Relaxed structures from a DFT study of one Pd atom on free-standing graphene with a single C vacancy, at 6% biaxial tension

They can include metastable forms and reference structures, such as a clean host or a free molecule. Learned potentials proposed many of the starting structures, and made any amorphous part.

A slab (C71Pd), relaxed in r2SCAN+rVV10:
72
Lattice="15.6122 0 0 -7.8061 13.5206 0 0 0 14" pbc="T T F"
C 7.805 -0.001 6.539
C 5.221 1.504 6.546
C 7.805 1.502 6.541
C 10.389 1.504 6.545
C 6.508 2.256 6.543
C 9.102 2.256 6.543
C -1.321 3.82 6.547
C 1.318 3.82 6.547
C 3.912 3.771 6.546
C 6.508 3.758 6.543
C 9.102 3.758 6.543
C 11.698 3.771 6.545
C -2.619 4.539 6.541
C -0.001 4.549 6.545
C 2.616 4.539 6.541
C 5.207 4.51 6.543
C 7.805 4.507 6.543
C 10.403 4.509 6.543
C -2.608 6.026 6.538
C -0.001 6.035 6.539
C 2.605 6.026 6.538
C 5.202 6.009 6.541
C 7.805 6.005 6.543
C 10.407 6.009 6.541
C -3.904 6.761 6.539
C -1.303 6.773 6.538
C 1.3 6.774 6.538
C 3.901 6.761 6.539
C 6.503 6.756 6.543
C 9.106 6.756 6.543
C 6.496 8.247 6.546
C 9.114 8.247 6.546
C -3.892 8.251 6.538
C -1.298 8.265 6.537
C 1.296 8.265 6.537
C 3.89 8.25 6.538
C -5.186 8.984 6.541
C -2.593 9.007 6.538
C -0.001 9.014 6.537
C 2.59 9.007 6.538
C 5.183 8.984 6.541
C -5.159 10.468 6.547
C -2.581 10.503 6.539
C -0.001 10.512 6.537
C 2.579 10.503 6.539
C 5.156 10.468 6.547
C -3.868 11.246 6.545
C 3.865 11.246 6.545
C -1.291 11.261 6.538
C 1.288 11.261 6.538
C -3.84 12.753 6.547
C -1.286 12.765 6.538
C 1.283 12.765 6.538
C 3.837 12.753 6.547
C -2.568 13.519 6.541
C 2.565 13.519 6.541
C 2.633 1.521 6.569
C 12.977 1.521 6.568
C -0.001 1.765 6.645
C -1.326 2.333 6.577
C 1.323 2.333 6.577
C 3.91 2.259 6.553
C 11.699 2.259 6.553
C 7.805 9.004 6.553
C 7.805 10.479 6.569
C -6.45 11.207 6.578
C 6.447 11.207 6.577
C -6.28 12.639 6.648
C 6.277 12.638 6.645
C -5.125 13.502 6.578
C 5.122 13.502 6.577
Pd 15.61 0.001 7.463
